Relaxed surfaces of Bi5Ru2O12 (C2/m)

Miller indices refer to the conventional cell with roughly a = 12.7 Å, b = 6.0 Å, c = 7.4 Å, beta = 107.1°. A slab's termination, or an adsorbate's site, needn't be the most stable one. Unless it was free, the lattice is the bulk crystal's, which may come from another functional.

A (20-3) slab (50 Bi, 120 O and 20 Ru atoms), relaxed in r2SCAN:
190
Lattice="11.8797 0 0 -2.9902 18.3593 0 0 0 27.8647" pbc="T T F"
Bi 0.023 3.622 7.395
O 2.97 6.287 7.638
Bi 0.023 0.132 7.662
O 1.376 1.944 7.722
O 10.548 1.921 7.73
O 8.865 6.232 7.779
O -0.018 6.264 7.804
O 5.9 6.277 7.932
Bi 8.922 14.941 8.104
O -1.591 16.581 8.103
O 7.552 16.581 8.053
Bi 2.966 9.916 8.826
Bi 8.88 9.833 8.898
O 1.449 4.331 8.965
O 10.471 4.297 8.988
Ru 4.316 6.302 9.036
Ru 7.401 6.26 9.016
Ru 10.355 6.312 8.964
Ru 1.59 6.36 8.959
O 1.515 8.301 9.024
O 10.369 8.259 9.036
O 4.342 8.33 9.124
O 7.43 8.272 9.107
Bi 2.953 2.615 9.19
Bi 8.946 2.578 9.176
O 4.387 4.431 9.34
O 7.391 4.373 9.331
Bi -0.037 16.202 9.634
Bi 5.993 16.193 9.613
O 0.021 0.263 9.795
O -1.556 14.459 9.825
O 7.546 14.486 9.793
O 3.061 0.205 9.988
O 5.941 0.174 9.969
O 8.858 0.213 9.966
O -0.021 6.371 10.304
O 4.388 10.815 10.311
O 1.378 14.145 10.252
O 4.606 14.191 10.264
O 8.963 6.306 10.393
O 2.878 6.351 10.416
O 5.923 6.438 10.386
O 1.487 10.7 10.351
Bi 0.09 12.499 10.354
Bi 5.836 12.478 10.351
O -1.619 10.461 10.496
O 7.546 10.519 10.49
Bi 5.964 8.736 10.726
Bi -0.041 8.754 10.717
O 1.604 2.347 10.945
O 10.29 2.339 10.931
Bi 5.954 4.029 11.026
O 4.456 2.271 11.148
O 7.447 2.279 11.134
Ru 1.434 0.384 11.212
Ru 10.474 0.379 11.209
Bi 0.009 4.116 11.165
Ru 7.336 0.337 11.308
Ru 4.579 0.354 11.314
O -1.428 16.726 11.284
O 7.371 16.724 11.268
O 4.477 16.777 11.538
Bi 2.982 14.912 11.587
Bi 8.916 15.052 11.592
O 1.438 16.77 11.604
Bi 2.952 10.188 12.442
Bi 8.894 10.189 12.381
O 8.991 0.441 12.539
O -0.011 12.637 12.5
O 5.924 12.621 12.51
O 0.005 0.521 12.561
O 2.908 0.464 12.562
O 7.476 8.304 12.567
O 10.388 8.385 12.628
O 5.973 0.528 12.747
Bi 8.912 6.592 12.694
O 1.456 8.501 12.746
O 2.963 12.696 12.669
O 8.898 12.662 12.669
Bi 2.945 6.515 12.839
O 4.384 8.403 12.816
O 10.467 4.582 12.854
O 1.42 4.688 12.907
O 7.427 4.669 12.946
Bi 8.889 2.896 13.113
O 4.385 4.775 13.065
Bi 2.989 2.841 13.175
Bi 0.062 16.613 13.495
Bi 5.906 16.583 13.519
O -1.486 14.739 13.663
O 7.404 14.743 13.679
O 1.507 14.766 13.744
O 4.404 14.745 13.752
Ru -1.448 12.83 13.929
Ru 1.414 12.835 13.932
Ru 4.504 12.815 13.934
Ru 7.366 12.82 13.935
O 1.514 10.906 14.114
O 4.41 10.884 14.121
O -1.486 10.908 14.185
O 7.404 10.911 14.202
Bi 0.011 9.068 14.346
Bi 5.855 9.037 14.37
Bi 5.919 4.45 14.689
O 4.523 2.517 14.799
Bi 0.019 4.395 14.751
O 1.48 2.621 14.918
Bi 5.963 0.776 15.025
O 7.487 2.603 14.958
O 10.32 2.709 15.011
O 1.533 17.247 15.049
O 2.935 6.763 15.117
O 4.462 17.15 15.119
Bi -0.004 0.7 15.17
O 2.955 12.954 15.197
O 8.9 12.989 15.195
O 7.409 17.265 15.236
O -0.084 6.85 15.326
O 5.999 6.827 15.303
O 8.902 6.77 15.304
O -1.558 17.346 15.298
O -0.006 13.029 15.355
O 5.929 13.014 15.365
Bi 2.965 15.462 15.423
Bi 8.904 15.461 15.483
O 1.44 8.874 16.327
O 4.479 8.88 16.261
Bi 8.881 10.598 16.273
Bi 2.935 10.738 16.279
Ru 4.328 6.937 16.551
Ru 1.571 6.954 16.557
O -1.453 8.927 16.596
O 7.346 8.924 16.581
Bi 8.899 3.175 16.7
O 1.46 5.013 16.731
O 4.451 5.02 16.717
Ru 7.474 6.908 16.653
Ru 10.314 6.912 16.656
Bi 2.954 3.263 16.839
O 7.303 4.944 16.92
O 10.497 4.952 16.933
Bi -0.047 16.914 17.138
Bi 5.958 16.897 17.147
O 6.03 0.939 17.448
O -1.629 15.131 17.375
O 7.537 15.189 17.368
O 2.985 0.853 17.478
O -0.055 0.985 17.471
Bi 0.082 13.173 17.514
Bi 5.828 13.152 17.511
O 4.43 14.95 17.514
O 8.929 0.92 17.561
O 1.312 11.459 17.601
O 4.539 11.505 17.614
O 1.529 14.835 17.554
O 0.05 7.079 17.899
O 2.966 7.118 17.896
O 5.847 7.086 17.876
O 7.473 11.191 18.04
O 8.887 7.028 18.07
O -1.629 11.164 18.072
Bi 5.954 9.449 18.231
Bi -0.075 9.458 18.251
O 1.517 2.918 18.534
O 4.521 2.86 18.524
Bi -0.039 4.713 18.688
Bi 5.955 4.676 18.675
O 1.576 17.321 18.74
Ru 1.507 1.031 18.849
Ru 4.592 0.989 18.828
O 4.403 17.349 18.841
O -1.513 17.378 18.757
O 7.428 17.391 18.828
Ru 7.318 0.931 18.905
Ru 10.432 0.979 18.901
O 7.459 2.96 18.9
O 10.316 2.994 18.876
Bi 2.952 15.735 19.038
Bi 8.918 15.817 18.967
O 7.508 9.07 19.762
O 10.246 9.07 19.811
Bi 8.875 10.71 19.761
O 3.007 1.014 19.933
O 8.926 1.027 20.06
O 0.043 1.059 20.086
O 7.531 5.347 20.143
O 10.24 5.37 20.135
O 5.938 1.004 20.227
Bi 8.884 7.159 20.202
Bi 8.884 3.669 20.469

A (31-3) slab (50 Bi, 120 O and 20 Ru atoms), relaxed in r2SCAN:
190
Lattice="10.9752 0 0 -1.2759 22.3045 0 0 0 25.9221" pbc="T T F"
O 5.096 12.064 7.295
O 0.366 1.15 7.369
Bi 0.02 8.579 7.516
O 5.526 14.861 7.522
Bi 3.437 15.588 7.622
Bi 9.457 4.431 7.69
O 8.96 8.904 7.801
O 0.472 3.954 7.959
O 2.147 7.88 8.018
O -0.174 6.506 8.141
Bi 1.928 5.696 8.31
O 7.655 11.903 8.333
Ru 6.403 13.213 8.271
Bi 6.809 16.458 8.385
Ru 1.469 2.244 8.467
O 2.916 3.314 8.52
O 2.836 10.874 8.484
O 4.672 17.113 8.486
O 7.633 22.001 8.494
O 9.111 2.481 8.599
Bi 4.032 8.812 8.598
O 3.152 13.769 8.664
O 7.787 14.511 8.724
Bi 8.988 19.89 8.66
O 0.077 19.174 8.816
Ru 10.283 0.963 9.01
O 6.38 7.984 8.964
Ru 4.325 12.132 8.986
O 2.686 0.846 9.089
Bi 7.711 9.636 9.291
O 5.282 20.626 9.312
O 0.347 9.595 9.442
O 2.292 16.208 9.45
O 8.612 5.015 9.527
Bi 1.376 21.001 9.464
O -0.88 21.576 9.517
O 5.305 10.571 9.696
Bi 0.007 17.134 9.667
O 8.828 17.883 9.748
Bi 4.686 1.822 9.766
Bi 6.14 6.089 9.835
O 0.818 12.386 9.848
Bi 9.591 13.122 9.812
O 4.071 6.782 9.853
O 5.597 13.351 9.943
O 6.858 1.192 9.955
O 0.497 2.147 10.075
Ru 1.789 10.778 10.134
Ru 6.504 21.779 10.163
O 1.502 5.654 10.394
O 3.01 9.191 10.547
O 6.396 16.52 10.476
Bi 2.096 14.111 10.618
O -0.155 14.837 10.614
O 2.973 19.37 10.602
O 7.912 20.288 10.596
O 3.289 22.09 10.636
Bi 8.136 2.82 10.694
O 3.265 11.977 10.742
Bi 4.129 17.216 10.678
O 9.287 0.659 10.759
O 6.094 3.688 10.808
Bi 10.244 6.117 10.826
O 8.949 8.275 10.794
O 9.396 11.039 10.858
Ru 4.496 20.636 11.119
Ru -0.481 9.507 11.277
Bi 2.76 7.23 11.606
O 0.506 17.956 11.589
Bi 7.602 18.265 11.599
O 5.456 19.002 11.606
O 0.862 20.789 11.579
O 3.885 2.313 11.731
O 0.518 7.913 11.749
O 8.637 13.482 11.718
Bi 1.415 3.297 11.911
O 6.625 6.77 11.85
Bi 4.818 10.517 11.938
Bi 6.177 14.434 11.924
O 4.126 15.159 11.902
Bi 9.5 21.551 11.947
O 6.956 9.666 11.993
O 1.02 10.621 11.962
O 5.79 21.76 12.022
O 10.407 4.221 12.141
Ru 1.948 19.247 12.299
Ru 7.97 8.135 12.519
O 6.011 12.33 12.737
O 3.396 20.478 12.839
Bi 3.397 0.36 12.946
O 1.259 1.374 12.873
Bi 8.253 11.511 12.879
O 9.085 16.725 12.905
O 3.011 17.809 12.918
O 9.367 19.477 12.94
O 7.585 2.423 13.046
Bi 5.448 3.437 12.974
O 9.177 6.625 12.98
O 4.558 8.293 13.001
O 9.459 9.378 13.014
Bi -0.684 14.591 13.04
O 4.173 5.624 13.081
O 1.558 13.773 13.183
Ru -0.401 17.967 13.401
Ru 5.621 6.854 13.62
O 8.136 21.881 13.779
O 1.779 4.342 13.898
O 0.613 16.436 13.927
Bi 7.429 0.501 14.009
Bi 9.044 4.551 13.973
O 3.443 10.944 14.019
Bi 1.392 11.668 13.996
O 6.549 15.481 13.958
Bi 2.751 15.585 13.981
O 0.943 19.332 14.069
O 4.959 1.484 14.189
O 9.907 12.62 14.202
O 7.05 18.189 14.171
O 6.706 5.312 14.34
O 2.112 7.1 14.313
Bi -0.033 7.837 14.321
O 7.063 8.146 14.33
Bi 4.809 18.872 14.314
Ru 8.05 16.595 14.643
Ru 3.073 5.466 14.801
O 2.751 0.108 15.112
O 9.148 15.063 15.061
O 9.595 17.827 15.126
Bi 8.3 19.985 15.094
Bi 0.709 0.977 15.227
O 10.532 3.138 15.161
Bi 3.439 8.886 15.242
O 4.304 14.125 15.178
O 4.28 4.012 15.284
O 10.632 5.814 15.324
O 4.595 6.732 15.318
O 7.724 11.266 15.306
Bi 5.473 11.991 15.302
O 1.172 9.583 15.443
O 4.559 16.912 15.373
O 6.067 20.449 15.526
O 8.347 1.651 15.844
Ru 1.064 4.323 15.757
Ru 5.78 15.324 15.786
O 1.986 2.605 15.965
O 1.971 12.753 15.977
Bi 8.952 12.979 16.108
O 6.751 13.717 16.073
O 3.498 19.321 16.067
Bi 1.429 20.013 16.085
Bi 4.159 1.975 16.154
O 9.716 8.219 16.173
O 2.264 15.531 16.225
Bi 7.563 8.966 16.253
O 8.449 4.525 16.403
O -1.044 21.087 16.393
Bi 6.193 5.101 16.456
O 5.276 9.894 16.47
O 7.222 16.507 16.478
O 2.286 5.476 16.608
Bi -0.143 16.466 16.629
O 6.158 2.951 16.831
Ru 9.537 2.834 16.91
Ru 3.244 13.971 16.934
O 1.19 18.117 16.954
O 7.491 6.928 17.103
O -0.218 11.593 17.196
O 10.709 1.316 17.32
Bi 9.556 6.211 17.261
O 4.417 12.333 17.256
Bi 3.537 17.29 17.322
O 5.929 0.483 17.399
O -0.065 4.1 17.426
O 2.896 8.99 17.434
O 4.733 15.229 17.437
Ru 7.375 1.553 17.452
Bi 0.759 9.646 17.534
Ru 1.165 12.89 17.649
O -0.086 14.2 17.589
Bi 5.64 20.406 17.61
O 7.743 19.597 17.779
O 5.423 18.222 17.9
O 7.097 22.148 17.961
O 9.584 17.201 18.118
Bi 9.086 21.67 18.23
Bi 4.131 10.514 18.298
O 2.042 11.242 18.397
Bi 7.548 17.524 18.404
O 8.479 2.647 18.551
O 2.473 14.037 18.626

A (001) slab (20 Bi, 48 O and 8 Ru atoms), relaxed in r2SCAN:
76
Lattice="7.0508 0 0 -2.0594 10.7803 0 0 0 28.863" pbc="T T F"
Bi 2.647 5.344 7.526
O -0.794 8.407 7.807
O 3.411 3.489 7.948
O 4.569 5.913 7.919
O 2.286 0.494 7.98
Bi 1.02 9.375 8.228
Bi 5.645 3.864 8.325
Bi 5.41 7.443 9.44
O 6.393 0.261 9.531
Bi 2.745 1.833 9.516
O 1.954 5.714 9.474
O 0.608 2.99 9.556
O 3.138 8.403 9.696
O -0.79 5.259 9.851
O 5.019 2.64 9.969
O 0.484 8.146 10.152
O 1.624 10.613 10.234
Ru 6.605 1.735 10.783
Ru 0.858 4.585 10.773
Ru 2.059 7.207 10.843
Ru 3.395 10.02 10.846
O 1.246 1.07 11.42
O 2.423 3.819 11.514
O 5.003 9.184 11.552
O 3.639 6.451 11.656
O -0.183 3.407 11.953
O 0.846 6.134 12.033
Bi 0.121 9.791 12.043
O 5.55 0.76 12.143
Bi 4.604 4.427 12.062
O 2.328 8.708 12.106
Bi 1.73 2.493 13.367
Bi 4.174 7.867 13.379
O 3.872 3.233 13.766
O 5.246 5.734 13.794
O 2.669 0.432 13.887
O -0.466 8.37 13.889
Bi 0.334 6.388 14.323
Bi 5.03 0.949 14.536
O 2.694 6.905 14.971
O 3.771 9.748 14.969
O 0.118 1.603 15.064
O 1.492 4.104 15.092
Bi 3.633 4.845 15.492
Bi -0.87 10.251 15.479
O -0.186 6.578 16.715
O 4.518 1.204 16.825
Bi 0.76 2.91 16.797
Bi 3.183 8.327 16.815
O 0.976 9.41 16.752
O 5.547 3.931 16.905
O 1.725 0.887 17.202
O 2.941 3.519 17.344
O -1.698 8.934 17.306
O 4.118 6.268 17.438
Ru 3.305 0.131 18.015
Ru -0.09 8.098 18.012
Ru 4.506 2.753 18.085
Ru 5.81 5.603 18.075
O 1.681 7.505 18.624
O 2.821 9.972 18.706
O 0.345 4.697 18.888
O 6.155 2.079 19.006
O 0.166 9.715 19.162
O 4.756 4.347 19.302
Bi 2.619 5.505 19.343
O -1.028 7.076 19.327
O 3.411 1.623 19.385
Bi 4.946 10.675 19.418
Bi -0.281 3.474 20.532
Bi 2.285 8.742 20.631
O 0.795 1.425 20.939
O 1.953 3.849 20.91
O 3.078 6.844 20.878
O 4.099 9.711 21.051
Bi 2.717 1.994 21.332

A (311) slab (40 Bi, 96 O and 16 Ru atoms), relaxed in r2SCAN:
152
Lattice="10.9752 0 0 4.0162 17.9255 0 0 0 27.8789" pbc="T T F"
O 6.668 0.678 7.462
Bi 10.693 15.651 7.544
O 11.519 13.835 8.049
O 7.342 13.006 8.105
O 3.304 8.75 8.222
O 4.075 11.555 8.287
Bi 6.81 15.021 8.28
Bi 13.762 13.38 8.448
Bi 9.548 12.494 8.686
O 9.056 14.921 8.656
O 3.132 1.35 9.017
O 10.426 10.252 9.138
Ru 6.595 0.682 9.166
Ru 3.112 10.113 9.211
O 12.76 11.443 9.152
O 5.105 13.924 9.176
O 11.418 16.704 9.164
O 5.719 2.482 9.378
Bi 6.009 11.798 9.472
Bi 1.388 0.429 10.021
O 5.145 0.127 10.199
Bi 8.955 8.928 10.214
O 8.195 11.603 10.289
O 6.795 15.726 10.305
O 7.961 1.026 10.387
Ru 4.245 1.964 10.359
O 0.708 2.382 10.436
O 12.705 9.148 10.498
O 13.625 14.031 10.452
O 10.172 7.31 10.645
O 4.295 10.3 10.623
Ru 11.551 10.767 10.557
O 3.282 3.589 10.733
O 10.505 12.559 10.735
O 6.045 5.873 10.929
Bi 12.879 17.037 10.934
Bi 12.302 7.04 11.122
Bi 5.41 7.958 11.086
Bi 8.941 15.86 11.168
Bi 4.869 14.704 11.333
Bi 8.254 5.698 11.377
O 5.794 12.707 11.517
O 2.766 1.176 11.603
O 9.336 3.462 11.799
O 7.663 7.816 11.759
O 9.957 10.124 11.775
O 4.519 17.361 11.793
Ru 1.755 2.981 11.868
O 11.266 15.973 11.894
O 3.698 6.921 11.951
Ru 9.029 11.961 12.015
O 5.352 2.327 12.08
O 11.901 4.73 12.054
O 12.718 11.405 12.064
O 8.445 13.821 12.098
Bi 12.304 13.599 12.245
Bi 4.798 4.734 12.326
Bi 7.518 2.232 12.792
O 8.733 0.02 12.941
Bi 3.971 11.189 12.895
O 7.033 4.483 12.996
O 3.441 13.45 13.032
O 5.337 8.842 13.091
O 7.662 11.095 13.077
Ru 7.064 12.917 13.149
O 11.436 2.222 13.185
Ru 10.472 3.926 13.161
O 12.1 7.536 13.184
O 8.664 16.549 13.211
O 9.422 5.697 13.366
O 2.973 3.191 13.464
O 10.334 12.119 13.537
O 6.02 14.618 13.492
Bi 0.068 0.13 13.8
Bi 4.037 1.239 13.78
Bi 11.346 10.157 13.865
Bi 11.143 16.738 14.004
Bi 3.461 7.73 14.09
Bi 7.43 8.839 14.07
O 12.156 14.776 14.332
O 4.525 5.778 14.407
O 5.494 12.276 14.377
O 9.051 3.272 14.504
O 6.374 1.434 14.686
Ru 8.001 5.043 14.709
O 7.037 6.747 14.685
O 2.852 10.345 14.657
Ru 4.45 13.977 14.721
O 2.16 0.128 14.779
O 8.074 13.445 14.837
O 3.853 15.799 14.793
O 11.44 4.487 14.874
O 9.74 8.95 14.927
Bi 7.545 15.705 14.974
Bi 10.955 6.738 15.079
Bi 2.7 4.235 15.544
Bi 10.186 13.296 15.625
O 6.572 4.24 15.816
O 2.146 6.643 15.791
O 3.068 13.073 15.771
O 9.771 15.489 15.805
O 3.8 2.049 15.919
Ru 13.461 14.934 15.854
Ru 5.742 5.988 16.003
O 11.226 10.921 15.975
O 10.81 1.154 16.11
O 9.137 5.508 16.071
O 6.996 9.533 16.078
O 12.533 16.77 16.094
O 4.732 7.794 16.268
O 5.721 14.187 16.352
Bi 10.22 3.272 16.493
Bi 6.646 12.191 16.537
Bi 6.171 1.929 16.748
Bi 2.575 11.034 16.7
Bi 2.087 1.011 16.784
O 1.453 3.096 16.941
Bi 9.611 9.858 16.935
O 4.216 5.379 17.137
O 11.985 14.336 17.134
O 8.301 1.659 17.225
O 7.22 16.593 17.245
Ru 10.939 16.127 17.312
O 6.79 6.586 17.434
O 8.865 12.864 17.418
O 9.785 17.746 17.37
Ru 3.254 7.005 17.512
O 10.513 7.944 17.481
O 4.72 11.17 17.564
O 14.295 15.29 17.581
Bi 9.519 0.041 17.655
O 2.354 8.842 17.675
Bi 6.111 8.54 17.849
Bi 5.506 15.097 18.397
O 1.78 6.488 18.494
Ru 11.877 8.287 18.705
O 11.071 10.191 18.706
O 6.409 12.971 18.694
O 9.729 15.452 18.717
O 12.064 16.643 18.731
Ru 8.402 16.782 18.657
O 4.367 7.617 18.854
O 13.434 11.976 19.211
Bi 12.942 14.401 19.184
Bi 8.729 13.515 19.421
O 4.192 0.221 19.645
Bi 4.704 11.875 19.59
O 7.44 15.341 19.582
O 10.97 13.059 19.822
O 4.173 13.89 19.766
Bi 11.798 11.244 20.325
O 11.8 8.29 20.409
